Relaxed structures from a DFT study of the gas-phase reaction Si(CH3)3(OCH3) + Si(OH)(OSiH3)3 → Si(OH)(CH3)3 + Si(OCH3)(OSiH3)3; second reactant: a molecular model of a lone silanol, surface modeled: silica

They can include metastable forms and fragments. Learned potentials proposed many of the starting structures.

The reactants' complex (4 C, 22 H, 5 O and 5 Si atoms, singlet), relaxed in ωB97X-D3(BJ):
36
pbc="F F F"
C -1.693 -1.066 -1.723
H -1.97 -0.129 -2.23
H -0.7 -1.379 -2.087
H -2.431 -1.841 -1.991
O -1.684 -0.836 -0.322
Si -1.064 -1.974 0.745
C 0.691 -2.378 0.253
H 0.729 -3.014 -0.645
H 1.199 -2.921 1.066
H 1.264 -1.463 0.04
C -1.157 -1.159 2.411
H -0.761 -1.831 3.189
H -2.199 -0.914 2.669
H -0.569 -0.23 2.431
C -2.116 -3.513 0.671
H -3.162 -3.294 0.938
H -2.105 -3.966 -0.333
H -1.738 -4.27 1.378
O -0.979 1.772 0.071
H -1.39 0.884 0.017
Si 0.637 1.794 -0.004
O 1.209 0.898 -1.243
Si 1.304 1.1 -2.868
H 2.501 1.902 -3.222
H 0.087 1.786 -3.376
H 1.407 -0.243 -3.49
O 1.301 1.19 1.347
Si 2.692 0.518 1.892
H 3.474 1.53 2.645
H 3.507 0.007 0.76
H 2.344 -0.606 2.796
O 1.082 3.341 -0.21
Si 0.247 4.753 -0.357
H 1.244 5.841 -0.508
H -0.58 5.001 0.849
H -0.624 4.713 -1.559
